Relaxed surfaces of BiTl9Te6 (I4/m)

Miller indices refer to the conventional cell with roughly a = 8.9 Å, c = 13.1 Å. A slab's termination, or an adsorbate's site, needn't be the most stable one. Unless it was free, the lattice is the bulk crystal's, which may come from another functional.

A (001) slab (2 Bi, 12 Te and 18 Tl atoms), relaxed in r2SCAN+rVV10 with the first 10 atoms held:
32
Lattice="8.878 0 0 0 8.878 0 0 0 27.3761" pbc="T T F"
Tl 3.173 1.335 12.496
Tl 7.543 3.173 12.496
Tl 1.335 5.705 12.496
Tl 5.705 7.543 12.496
Te 0 0 13.561
Te 4.439 4.439 13.815
Tl 5.774 1.266 14.88
Tl 1.266 3.104 14.88
Tl 7.612 5.774 14.88
Tl 3.104 7.612 14.88
Te 0 0 7.341
Tl 2.997 1.104 8.197
Tl 7.774 2.997 8.197
Tl 1.104 5.881 8.197
Tl 5.881 7.774 8.197
Bi 0 0 10.365
Te 5.995 1.378 10.375
Te 1.378 2.883 10.375
Te 7.5 5.995 10.375
Te 2.883 7.5 10.375
Tl 4.439 4.439 10.49
Tl 0 0 16.886
Te 3.061 1.556 17.001
Te 7.322 3.061 17.001
Bi 4.439 4.439 17.011
Te 1.556 5.817 17.001
Te 5.817 7.322 17.001
Tl 5.543 1.442 19.179
Tl 1.442 3.335 19.179
Tl 7.436 5.543 19.179
Tl 3.335 7.436 19.179
Te 4.439 4.439 20.035

A (110) slab (2 Bi, 12 Te and 18 Tl atoms), relaxed in r2SCAN+rVV10:
32
Lattice="9.0979 0 0 -0.4344 9.0875 0 0 0 27.1133" pbc="T T F"
Tl 6.65 0.725 7.599
Te 0.797 0.836 7.591
Tl 0.406 6.677 7.599
Tl 3.626 0.572 9.171
Tl 0.398 3.649 9.171
Te 6.677 7.004 9.249
Tl 4.344 4.557 10.231
Bi 0.037 0.039 10.383
Te 6.853 2.244 10.47
Te 1.915 6.952 10.47
Te 2.132 2.237 11.485
Tl 7.983 5.438 11.748
Tl 5.051 8.234 11.748
Te 5.059 5.307 13.42
Tl 4.921 2.144 13.485
Tl 1.906 5.017 13.485
Tl 8.509 2.4 13.628
Tl 1.991 8.614 13.628
Te 7.936 8.324 13.694
Tl 7.945 5.397 15.365
Tl 5.012 8.193 15.365
Te 2.199 2.307 15.628
Te 6.577 2.299 16.644
Te 1.983 6.679 16.644
Bi 4.295 4.505 16.73
Tl 8.651 9.074 16.882
Tl 3.934 0.895 17.942
Tl 0.706 3.972 17.942
Te 6.318 6.627 17.864
Te 3.535 3.708 19.522
Tl 6.78 3.819 19.515
Tl 3.491 6.955 19.515

A (101) slab (4 Bi, 24 Te and 36 Tl atoms), relaxed in r2SCAN+rVV10:
64
Lattice="9.0979 0 0 -0.4344 15.4991 0 0 0 29.4319" pbc="T T F"
Tl 5.028 3.576 7.408
Tl 0.221 11.181 7.363
Tl 0.117 5.126 7.593
Te 5.518 0.563 8.62
Te 0.772 8.172 8.627
Tl 2.324 0.322 8.794
Tl 6.647 8.039 8.915
Te 2.412 3.698 9.265
Te 6.799 11.352 9.345
Tl 8.376 1.726 9.773
Tl 3.573 9.473 9.807
Te 2.024 12.242 9.845
Te 6.906 4.55 9.889
Tl 4.145 6.224 10.834
Tl 8.459 13.982 10.779
Tl 4.889 13.841 10.925
Bi 4.826 2.279 11.032
Bi -0.024 10.182 11.039
Tl 0.644 6.299 11.211
Te 2.671 0.252 12.083
Te 6.991 7.971 12.204
Tl 1.116 3.023 12.48
Tl 5.411 10.713 12.54
Te 7.044 1.114 12.767
Te 2.336 8.877 12.877
Tl 2.412 12.409 13.241
Tl 7.181 4.658 13.283
Te 8.348 12.144 13.425
Te 4.017 4.434 13.474
Tl 1.137 5.954 14.638
Tl 5.406 13.742 14.557
Tl 4.75 7.502 14.725
Tl 0.016 15.261 14.707
Tl 4.064 1.31 14.794
Tl 8.458 9.021 14.875
Te 1.183 2.83 15.957
Te 5.516 10.619 16.007
Tl 7.117 2.606 16.149
Tl 2.354 10.354 16.191
Te 2.43 13.886 16.555
Te 7.254 6.15 16.665
Tl 8.453 12.05 16.892
Tl 4.085 4.241 16.952
Te 6.873 14.792 17.228
Te 2.529 7.012 17.349
Tl 4.557 0.965 18.22
Bi 0.374 4.985 18.4
Bi 4.79 12.581 18.392
Tl -0.123 8.922 18.506
Tl 1.055 1.04 18.597
Tl 5.405 8.781 18.652
Te 7.392 2.714 19.542
Te 2.742 10.521 19.587
Tl 1.194 13.29 19.624
Tl 5.922 5.538 19.659
Te 7.065 11.411 20.086
Te 2.789 3.566 20.166
Tl 7.217 14.724 20.517
Tl 2.876 6.942 20.637
Te 8.78 6.701 20.812
Te 3.994 14.591 20.805
Tl 5.084 2.138 21.838
Tl 0.173 3.688 22.024
Tl 4.545 11.582 22.069

A (112) slab (3 Bi, 18 Te and 27 Tl atoms), relaxed in r2SCAN+rVV10:
48
Lattice="9.0979 0 0 0 12.5554 0 0 0 31.0614" pbc="T T F"
Tl 0.667 11.325 7.361
Tl 8.687 2.867 8.577
Te 2.367 1.143 8.816
Te 7.212 0.022 8.873
Te 1.211 9.614 10.135
Tl 4.021 11.392 10.292
Tl 7.093 9.595 10.449
Bi 0.446 12.548 10.877
Tl 0.568 6.322 11.182
Tl 2.875 2.9 11.535
Tl 5.964 1.371 11.738
Te 8.806 3.078 11.828
Tl 5.71 4.95 11.89
Tl 4.55 9.296 13.053
Te 2.76 0.014 13.186
Te 7.368 11.421 13.159
Te 2.922 6.257 13.347
Te 7.319 7.32 13.343
Tl 1.054 9.572 13.351
Tl 8.892 1.253 14.622
Te 5.936 3.286 14.764
Tl 8.889 4.931 14.785
Tl 2.776 3.112 15.059
Tl 5.2 0 15.531
Bi 5.2 6.278 15.531
Tl 7.625 9.443 16.002
Tl 1.512 7.625 16.277
Te 4.465 9.269 16.298
Tl 1.509 11.302 16.439
Tl 0.249 2.984 17.711
Te 3.082 5.235 17.718
Te 7.479 6.298 17.714
Te 3.033 1.134 17.903
Te 7.641 12.542 17.875
Tl 5.851 3.26 18.008
Tl 4.691 7.606 19.172
Te 1.595 9.478 19.233
Tl 4.437 11.185 19.323
Tl 7.526 9.655 19.526
Tl 0.735 6.233 19.879
Bi 0.857 0.008 20.184
Tl 3.308 2.961 20.612
Tl 6.38 1.164 20.769
Te 0.092 2.942 20.926
Te 8.034 11.412 22.246
Te 3.189 12.533 22.188
Tl 1.714 9.688 22.484
Tl 0.636 1.23 23.7

A (100) slab (3 Bi, 18 Te and 27 Tl atoms), relaxed in r2SCAN+rVV10:
48
Lattice="8.878 0 0 0 13.1699 0 0 0 29.6836" pbc="T T F"
Te 1.323 0 7.537
Tl 7.882 2.322 7.535
Tl 7.882 10.848 7.535
Te 6.134 0 8.967
Tl 3.12 2.081 9.179
Tl 3.12 11.089 9.179
Bi 0.069 0 10.314
Te 0.126 3.169 10.447
Te 0.126 10 10.447
Tl 8.768 6.585 10.524
Tl 5.917 2.111 11.501
Tl 5.917 11.059 11.501
Te 3.016 0 11.73
Tl 3.311 4.369 11.856
Te 5.791 6.585 11.937
Tl 3.311 8.801 11.856
Te 7.491 0 13.314
Te 1.548 6.585 13.418
Tl 1.267 2.023 13.524
Tl 1.267 11.146 13.524
Tl 7.532 4.453 13.596
Tl 7.532 8.717 13.596
Tl 4.439 0 14.842
Te 4.439 3.43 14.842
Bi 4.439 6.585 14.842
Te 4.439 9.74 14.842
Tl 1.346 4.453 16.088
Tl 1.346 8.717 16.088
Tl 7.611 2.023 16.16
Tl 7.611 11.146 16.16
Te 7.33 6.585 16.266
Te 1.387 0 16.37
Te 3.088 6.585 17.746
Tl 5.567 4.369 17.828
Tl 5.567 8.801 17.828
Te 5.862 0 17.954
Tl 2.961 2.111 18.183
Tl 2.961 11.059 18.183
Te 8.752 3.169 19.237
Tl 0.11 6.585 19.16
Te 8.752 10 19.237
Bi 8.809 0 19.37
Tl 5.758 2.081 20.505
Tl 5.758 11.089 20.505
Te 2.744 0 20.716
Te 7.555 0 22.147
Tl 0.997 2.322 22.148
Tl 0.997 10.848 22.148

A (103) slab (3 Bi, 18 Te and 27 Tl atoms), relaxed in r2SCAN+rVV10 with the first 25 atoms held:
48
Lattice="8.878 0 0 -4.439 14.8561 0 0 0 28.9094" pbc="T T F"
Te 4.439 11.332 11.617
Te 7.523 3.245 11.802
Tl 3.173 7.966 11.811
Tl -1.266 13.001 11.98
Tl 4.439 1.858 12.487
Tl 5.705 5.572 12.995
Te 1.355 0.472 13.173
Tl 1.266 10.607 13.163
Te 0 7.241 13.357
Tl 1.335 3.925 13.809
Te 1.547 13.95 13.854
Tl 5.774 8.96 13.978
Bi 4.439 12.735 14.455
Tl 7.543 1.655 14.932
Tl 3.104 6.69 15.1
Te -1.547 11.521 15.055
Te 4.439 3.374 15.552
Tl 3.173 0.008 15.746
Te 3.084 10.143 15.737
Tl -1.266 5.043 15.915
Tl 0 8.756 16.422
Tl 1.266 12.47 16.93
Tl 1.266 2.649 17.099
Te 5.794 7.37 17.108
Te 4.439 14.139 17.292
Tl -1.05 7.433 7.212
Te 0.011 4.445 7.78
Tl 3.02 5.886 8.112
Tl 5.864 3.872 9.101
Te 1.332 8.393 9.251
Tl 1.089 2.18 9.911
Te 6.014 7.058 9.925
Bi -0.001 5.897 10.426
Tl -1.234 9.514 11.059
Tl 3.34 14.33 11.122
Te 2.925 4.556 11.165
Tl 5.591 1.14 17.8
Te 1.576 6.045 17.839
Tl -3.304 11.098 17.754
Bi 4.392 4.807 18.413
Tl 3.374 8.498 18.989
Te 7.36 3.496 19.051
Te 3.066 2.196 19.73
Tl -1.423 6.717 19.827
Tl 0.101 0.777 20.102
Tl 1.459 4.777 20.877
Te 4.464 6.165 21.133
Tl 5.499 3.203 21.718

A (121) slab (3 Bi, 18 Te and 27 Tl atoms), relaxed in r2SCAN+rVV10 with the first 21 atoms held:
48
Lattice="9.0979 0 0 3.8974 15.0073 0 0 0 28.2798" pbc="T T F"
Tl 4.943 13.271 11.877
Tl 0.624 1.748 12.244
Tl 4.142 2.003 12.234
Tl 4.332 9.379 12.239
Tl 3.72 5.488 12.601
Tl 7.984 10.637 13.09
Te 6.807 7.236 13.226
Te 7.913 14.048 13.396
Tl 11.081 14.377 13.447
Te 7.025 2.823 14.062
Bi 9.098 5.252 14.14
Te 2.072 7.681 14.218
Tl 11.013 11.134 14.833
Te 5.082 11.463 14.884
Te 2.291 3.268 15.054
Tl 5.011 14.874 15.19
Tl 5.378 5.016 15.679
Tl 4.766 1.125 16.041
Tl 4.956 8.501 16.046
Tl 8.474 8.756 16.036
Tl 8.052 12.241 16.402
Te 9.424 13.099 7.348
Tl 6.192 12.962 7.465
Tl 5.119 1.319 7.723
Tl 9.265 2.537 8.578
Tl 9.44 10.134 8.669
Tl 12.24 13.439 8.891
Te 2.492 0.529 9.447
Te 6.657 11.097 10.146
Te 6.973 0.953 10.345
Bi 8.693 13.436 10.292
Te 9.943 4.698 10.968
Tl 6.75 4.392 11.158
Te 10.954 11.499 11.212
Tl 9.415 7.901 11.395
Tl 8.782 2.549 16.856
Te 11.092 14.036 16.911
Te 8.302 5.747 17.07
Tl 2.36 6.183 17.165
Te 11.291 9.615 17.819
Bi 4.368 11.938 17.999
Te 6.372 14.465 18.055
Te 6.59 10.021 18.769
Tl 9.878 12.075 19.307
Tl 8.736 0.312 19.489
Tl 3.968 9.175 20.5
Tl 6.817 12.612 20.738
Te 3.573 12.404 20.899

A (114) slab (4 Bi, 24 Te and 36 Tl atoms), relaxed in r2SCAN+rVV10 with the first 36 atoms held:
64
Lattice="12.5554 0 0 6.2777 14.1775 0 0 0 29.8896" pbc="T T F"
Tl 9.368 8.243 11.828
Te 13.643 3.457 11.966
Te 5.191 3.217 12.092
Tl 15.743 12.609 12.23
Te 9.281 1.52 12.982
Tl 3.188 5.942 13.035
Tl 11.256 10.936 13.107
Tl 7.577 11.023 13.062
Te 12.555 7.587 13.375
Bi 6.278 0.557 13.487
Tl 12.555 0.557 13.487
Te 6.278 7.705 13.599
Tl 11.256 4.27 13.912
Tl 7.577 4.356 13.867
Tl 15.645 9.35 13.939
Te 9.552 13.772 13.992
Tl 3.09 2.684 14.744
Te 13.643 12.075 14.882
Te 17.746 11.835 15.008
Tl 9.466 7.049 15.146
Te 9.281 10.138 15.898
Tl 9.466 0.383 15.951
Tl 4.979 5.377 16.023
Tl 13.855 5.463 15.977
Te 6.278 2.028 16.29
Bi 6.278 9.175 16.403
Tl 12.555 9.175 16.403
Te 12.555 2.146 16.515
Tl 11.256 12.888 16.828
Tl 7.577 12.974 16.783
Tl 9.368 3.791 16.855
Te 15.83 8.213 16.908
Tl 15.645 11.302 17.66
Te 7.365 6.516 17.798
Te 11.468 6.276 17.923
Tl 3.188 1.49 18.061
Tl 13.726 7.53 7.247
Te 12.456 4.624 7.862
Tl 9.64 6.177 8.043
Te 11.38 8.69 9.191
Tl 2.849 3.913 9.272
Te 15.483 7.077 10.013
Tl 11.191 2.519 10.079
Tl 7.595 2.067 10.181
Bi 12.52 6.164 10.491
Tl 6.194 6.168 10.756
Te 12.628 13.293 10.829
Tl 3.443 0.653 10.903
Tl 13.774 9.747 11.02
Te 9.477 5.145 11.134
Te 3.078 4.588 18.755
Tl 17.614 14.163 18.869
Tl 9.113 9.08 18.986
Tl 6.362 3.565 19.133
Te 6.206 10.618 19.06
Bi 12.591 3.569 19.399
Tl 4.96 7.666 19.709
Tl 13.92 7.214 19.81
Te 9.628 2.656 19.877
Tl 9.706 5.82 20.618
Te 1.175 1.042 20.699
Tl 2.916 3.556 21.846
Te 12.655 5.109 22.028
Tl 11.385 2.203 22.643

A (211) slab (3 Bi, 18 Te and 27 Tl atoms), relaxed in r2SCAN+rVV10 with the first 27 atoms held:
48
Lattice="9.0979 0 0 -3.8974 15.0073 0 0 0 29.8533" pbc="T T F"
Tl 4.155 6.932 11.947
Te 2.726 10.238 12.039
Tl 7.183 3.297 12.244
Te 4.016 3.472 12.528
Te -1.638 9.774 13.022
Tl 5.2 12.381 13.026
Te 2.941 14.989 13.03
Te 1.184 6.283 13.524
Tl 7.115 6.458 13.808
Te -1.422 14.524 14.013
Tl 1.046 2.824 14.105
Tl 1.548 12.553 14.535
Tl 4.576 8.918 14.833
Bi 4.766 1.501 14.927
Tl 1.058 9.092 15.02
Tl 4.087 5.457 15.318
Tl 8.486 0.179 15.748
Te 7.057 3.485 15.84
Tl -1.48 11.551 16.046
Te 4.45 11.726 16.329
Te 2.694 3.021 16.823
Tl 0.434 5.628 16.827
Te -1.825 8.235 16.831
Te 1.619 14.537 17.326
Tl -1.548 14.712 17.609
Te 2.909 7.771 17.814
Tl 1.48 11.078 17.907
Tl -0.347 7.102 7.554
Tl 2.894 10.039 8.79
Te -0.348 10.127 8.762
Te 2.502 6.812 9.215
Tl 5.977 9.246 10.171
Te 7.267 6.213 10.29
Tl 1.117 4.395 10.788
Bi 0.435 8.214 11.006
Tl 4.054 0.448 11.337
Tl 0.054 12.003 11.398
Tl 5.618 5.943 18.405
Tl 5.478 2.555 18.508
Bi 5.149 9.65 18.713
Tl 4.6 13.571 19.015
Tl -0.371 8.747 19.689
Te -1.546 11.82 19.656
Tl 0.909 13.682 20.505
Te 3.097 11.233 20.686
Te 5.938 7.872 21.068
Tl 2.704 7.999 21.076
Tl 5.961 10.862 22.304

A (310) slab (4 Bi, 24 Te and 36 Tl atoms), relaxed in r2SCAN+rVV10 with the first 32 atoms held:
64
Lattice="13.1699 0 0 -6.5849 14.0374 0 0 0 29.747" pbc="T T F"
Tl -2.101 11.494 12.845
Tl 2.101 11.494 12.845
Te 6.585 11.722 12.863
Te 0 2.2 12.978
Tl 4.484 2.183 13.206
Tl 8.686 2.183 13.206
Tl 0 5.615 13.47
Te 3.419 5.615 13.47
Bi 6.585 5.615 13.47
Te 9.751 5.615 13.47
Tl 4.484 9.047 13.733
Tl 8.686 9.047 13.733
Te 0 9.03 13.962
Te 0 13.545 14.077
Tl -4.484 13.774 14.095
Tl 4.484 13.774 14.095
Tl 2.101 3.071 15.652
Tl 11.069 3.071 15.652
Te 6.585 3.299 15.67
Te 6.585 7.815 15.785
Tl -2.101 7.798 16.014
Tl 2.101 7.798 16.014
Te -3.166 11.23 16.277
Bi 0 11.23 16.277
Te 3.166 11.23 16.277
Tl 6.585 11.23 16.277
Tl 4.484 0.625 16.541
Tl 8.686 0.625 16.541
Te 0 0.607 16.769
Te 0 5.123 16.884
Tl 4.484 5.351 16.902
Tl 8.686 5.351 16.902
Tl 2.27 0.112 7.587
Tl 10.9 0.112 7.587
Te 6.585 11.904 8.346
Te 0 2.242 8.505
Tl 4.341 5.763 10.362
Tl 8.829 5.763 10.362
Tl -4.559 10.652 10.473
Tl 4.559 10.652 10.473
Bi 0 0.004 10.567
Tl 6.585 0.19 10.692
Te -3.405 13.984 10.696
Te 3.405 13.984 10.696
Tl 2.189 3.102 10.772
Tl 10.981 3.102 10.772
Te 6.585 3.42 11.067
Te 6.585 7.853 11.289
Te 0 8.992 18.458
Te 0 13.425 18.68
Tl -4.396 13.743 18.975
Tl 4.396 13.743 18.975
Tl 6.585 2.618 19.055
Te 3.18 2.861 19.051
Te 9.99 2.861 19.051
Bi 0 2.803 19.18
Tl -2.026 6.193 19.274
Tl 2.026 6.193 19.274
Tl -2.244 11.082 19.385
Tl 2.244 11.082 19.385
Te 0 0.566 21.242
Te 0 4.941 21.401
Tl 2.27 2.696 22.16
Tl 10.9 2.696 22.16

A (130) slab (4 Bi, 24 Te and 36 Tl atoms), relaxed in r2SCAN+rVV10 with the first 32 atoms held:
64
Lattice="13.1699 0 0 6.5849 14.0374 0 0 0 29.2276" pbc="T T F"
Tl 11.069 11.01 12.673
Tl 15.271 11.01 12.673
Te 6.585 5.98 12.839
Te 6.585 10.859 12.845
Tl 11.069 6.152 12.99
Tl 15.271 6.152 12.99
Te 3.419 2.807 13.21
Bi 6.585 2.807 13.21
Te 9.751 2.807 13.21
Tl 13.17 2.807 13.21
Tl 8.686 13.5 13.43
Tl 17.654 13.5 13.43
Te 13.17 8.793 13.575
Te 13.17 13.672 13.581
Tl 4.484 8.642 13.747
Tl 8.686 8.642 13.747
Tl 4.484 5.395 15.48
Tl 8.686 5.395 15.48
Te 13.17 0.365 15.647
Te 13.17 5.244 15.652
Tl 4.484 0.537 15.798
Tl 8.686 0.537 15.798
Bi 6.585 11.23 16.018
Te 9.751 11.23 16.018
Tl 13.17 11.23 16.018
Te 16.589 11.23 16.018
Tl 11.069 7.885 16.237
Tl 15.271 7.885 16.237
Te 6.585 3.178 16.383
Te 6.585 8.057 16.388
Tl 2.101 3.027 16.555
Tl 11.069 3.027 16.555
Te 13.17 8.203 7.348
Tl 10.885 10.429 8.085
Tl 15.454 10.429 8.085
Tl 10.996 6.057 8.439
Tl 15.343 6.057 8.439
Te 6.585 2.475 10.093
Te 13.17 11.58 10.05
Bi 13.17 8.45 10.374
Te 10.003 8.405 10.475
Te 16.337 8.405 10.475
Tl 6.585 8.484 10.54
Te 13.17 5.202 10.74
Tl 4.367 4.754 10.76
Tl 8.802 4.754 10.76
Tl 4.548 0.243 10.997
Tl 8.622 0.243 10.997
Tl 8.622 13.794 18.23
Tl 17.718 13.794 18.23
Te 13.17 8.836 18.488
Tl 4.367 9.283 18.467
Tl 8.802 9.283 18.467
Tl 6.585 5.553 18.687
Te 3.167 5.633 18.753
Te 10.003 5.633 18.753
Bi 13.17 5.587 18.854
Te 6.585 11.563 19.135
Te 13.17 2.457 19.177
Tl 10.996 7.981 20.788
Tl 15.343 7.981 20.788
Tl 2.284 3.608 21.143
Tl 10.885 3.608 21.143
Te 13.17 5.835 21.88

A (123) slab (4 Bi, 24 Te and 36 Tl atoms), relaxed in r2SCAN+rVV10 with the first 33 atoms held:
64
Lattice="9.0979 0 0 -4.3317 19.3735 0 0 0 29.9889" pbc="T T F"
Tl 5.2 3.197 12.05
Te -1.606 9.812 12.701
Te 3.128 8.753 12.946
Tl 4.589 15.004 12.993
Tl 1.548 2.119 13.119
Tl 7.618 0.313 13.27
Tl 0.245 6.801 13.396
Te 1.619 13.364 13.462
Bi 0.869 16.468 13.522
Te 4.45 0.199 13.583
Tl 5.825 6.761 13.648
Tl -1.548 13.25 13.775
Tl 4.521 11.444 13.925
Te 2.941 4.81 14.099
Tl -2.851 17.932 14.051
Te 7.675 3.75 14.343
Tl 0.869 10.365 14.994
Te 3.16 16.98 15.645
Tl 4.589 2.799 15.938
Te -1.204 15.921 15.89
Tl 6.314 9.287 16.064
Tl 3.286 7.481 16.214
Tl 5.011 13.969 16.341
Te 1.619 1.158 16.406
Bi 0.869 4.263 16.467
Te 0.119 7.367 16.527
Tl 1.493 13.93 16.593
Tl 7.55 1.044 16.719
Tl 0.19 18.612 16.87
Tl 6.246 5.727 16.996
Te -1.391 11.978 17.043
Te 3.344 10.919 17.288
Tl -3.463 17.534 17.939
Tl 5.434 7.196 7.437
Tl 4.355 11.475 7.553
Te -1.957 9.87 8.207
Te 2.862 8.782 8.548
Tl -0.358 7.953 10.167
Tl 1.406 14.391 10.305
Tl -1.467 12.292 10.378
Te 5.959 6.15 10.535
Bi 5.194 9.327 10.507
Tl 0.045 18.543 10.456
Tl 2.75 6.318 10.746
Te 4.485 12.414 10.676
Tl 1.606 10.81 10.971
Te 2.855 17.085 11.252
Te -1.382 15.921 11.512
Te 3.166 4.786 18.596
Te 7.972 3.656 18.849
Tl 0.086 9.921 18.995
Tl -0.991 14.443 19.181
Te 6.338 8.17 19.378
Tl 1.704 2.104 19.531
Bi 5.618 11.518 19.49
Te 4.886 14.511 19.535
Tl 3.178 8.54 19.593
Tl 0.384 6.403 19.689
Tl 2.047 12.745 19.827
Tl 5.637 5.246 20.611
Te -1.13 11.912 21.456
Te 3.699 10.874 21.804
Tl 6.466 9.257 22.457
Tl 5.44 13.493 22.642

A (301) slab (4 Bi, 24 Te and 36 Tl atoms), relaxed in r2SCAN+rVV10 with the first 39 atoms held:
64
Lattice="8.878 0 0 -4.439 20.2474 0 0 0 30.2344" pbc="T T F"
Tl 5.705 10.507 11.629
Tl 7.612 3.695 11.91
Te 2.892 12.552 12.108
Tl 0 19.274 12.23
Te 1.547 5.749 12.351
Tl -3.173 14.606 12.55
Tl -1.266 7.794 12.831
Te 4.439 2.363 12.98
Tl 3.104 16.947 13.005
Tl 1.335 10.104 13.421
Te -1.355 12.215 13.608
Bi 4.439 5.452 13.674
Te -3.084 18.935 13.739
Tl 7.543 0.799 13.926
Tl 1.335 14.204 14.342
Te 4.439 8.54 14.368
Tl 1.266 3.109 14.516
Tl -1.266 16.544 14.797
Te 7.331 5.154 14.996
Tl 4.439 11.876 15.117
Te 1.547 18.598 15.239
Tl 1.266 7.208 15.437
Tl 3.173 0.396 15.719
Tl -1.335 9.549 15.892
Te 4.439 15.212 15.867
Tl 5.774 2.706 16.309
Te 3.084 4.817 16.496
Te 1.355 11.537 16.626
Bi 4.439 18.301 16.561
Tl -1.335 13.648 16.813
Tl 5.774 6.806 17.23
Te 0 1.142 17.255
Tl 1.266 15.959 17.403
Tl 3.173 9.146 17.685
Te -1.547 18.004 17.883
Tl 0 4.478 18.005
Te 5.986 11.2 18.126
Tl 1.266 20.058 18.324
Tl 3.173 13.246 18.606
Tl -1.154 11.242 7.523
Te 1.208 13.489 8.01
Tl -1.108 15.748 8.604
Tl 3.01 11.082 9.139
Te -2.862 13.176 9.491
Tl 3.025 15.105 10.027
Te 0.021 9.801 10.179
Tl 3.344 3.907 10.369
Bi -0.072 12.783 10.719
Te 5.739 6.046 10.913
Tl 3.21 8.163 11.171
Te 0.055 16.018 11.624
Te -0.023 7.836 18.776
Tl -3.274 15.554 19.027
Te 3.104 17.7 19.438
Bi 0.076 10.825 19.483
Tl -3.344 19.902 19.857
Te -0.044 14.096 20.073
Tl 5.796 8.68 20.246
Tl 0.058 17.15 20.725
Te 2.844 10.638 20.794
Tl 5.849 12.68 21.074
Tl 1.126 8.097 21.812
Te -1.223 10.327 22.248
Tl 1.113 12.579 22.706
